Relaxed structures: IrGe2

The crystal structure of IrGe2 was changed from Fm-3m to I4/mcm or AlB2 type. The composition was held, and the atoms and the lattice relaxed within each structure's symmetry.

IrGe2 (Fm-3m), relaxed in MS-PBEl (VASP):
{"group": "Fm-3m", "cell": {"a": 5.913}, "sites": [["Ge", "8c", 0.25, 0.25, 0.25], ["Ir", "4a", 0, 0, 0]]}

IrGe2 (Fm-3m), relaxed in HISS+SOC (our DFT code):
{"group": "Fm-3m", "cell": {"a": 5.87}, "sites": [["Ge", "8c", 0.25, 0.25, 0.25], ["Ir", "4a", 0, 0, 0]]}

IrGe2 (I4/mcm), unstable to distortion according to a learned potential, relaxed in PBEsol (our DFT code):
{"group": "I4/mcm", "cell": {"a": 5.854, "c": 5.503}, "sites": [["Ge", "8h", 0.1511, 0.3489, 0.5], ["Ir", "4a", 0, 0, 0.25]]}

IrGe2 (I4/mcm), unstable to distortion according to a learned potential, relaxed in LAK (VASP):
{"group": "I4/mcm", "cell": {"a": 5.921, "c": 5.595}, "sites": [["Ge", "8h", 0.151, 0.349, 0.5], ["Ir", "4a", 0, 0, 0.25]]}

IrGe2 (I4/mcm), unstable to distortion according to a learned potential, relaxed in MS-PBEl (VASP):
{"group": "I4/mcm", "cell": {"a": 5.848, "c": 5.482}, "sites": [["Ge", "8h", 0.1508, 0.3492, 0.5], ["Ir", "4a", 0, 0, 0.25]]}

IrGe2 (I4/mcm), unstable to distortion according to a learned potential, relaxed in HSE06 (our DFT code):
{"group": "I4/mcm", "cell": {"a": 5.852, "c": 5.496}, "sites": [["Ge", "8h", 0.1509, 0.3491, 0.5], ["Ir", "4a", 0, 0, 0.25]]}

IrGe2 (I4/mcm), unstable to distortion according to a learned potential, relaxed in HISS+SOC (our DFT code):
{"group": "I4/mcm", "cell": {"a": 5.82, "c": 5.471}, "sites": [["Ge", "8h", 0.1505, 0.3495, 0.5], ["Ir", "4a", 0, 0, 0.25]]}

IrGe2 (P6/mmm), unstable to distortion according to a learned potential, relaxed in PBEsol (our DFT code):
{"group": "P6/mmm", "cell": {"a": 4.448, "c": 2.77}, "sites": [["Ge", "2d", "1/3", "2/3", 0.5], ["Ir", "1a", 0, 0, 0]]}

IrGe2 (P6/mmm), unstable to distortion according to a learned potential, relaxed in LAK (VASP):
{"group": "P6/mmm", "cell": {"a": 4.533, "c": 2.804}, "sites": [["Ge", "2d", "1/3", "2/3", 0.5], ["Ir", "1a", 0, 0, 0]]}

IrGe2 (P6/mmm), unstable to distortion according to a learned potential, relaxed in MS-PBEl (VASP):
{"group": "P6/mmm", "cell": {"a": 4.429, "c": 2.782}, "sites": [["Ge", "2d", "1/3", "2/3", 0.5], ["Ir", "1a", 0, 0, 0]]}

IrGe2 (P6/mmm), unstable to distortion according to a learned potential, relaxed in HSE06 (our DFT code):
{"group": "P6/mmm", "cell": {"a": 4.46, "c": 2.776}, "sites": [["Ge", "2d", "1/3", "2/3", 0.5], ["Ir", "1a", 0, 0, 0]]}

IrGe2 (P6/mmm), unstable to distortion according to a learned potential, relaxed in HISS+SOC (our DFT code):
{"group": "P6/mmm", "cell": {"a": 4.442, "c": 2.764}, "sites": [["Ge", "2d", "1/3", "2/3", 0.5], ["Ir", "1a", 0, 0, 0]]}
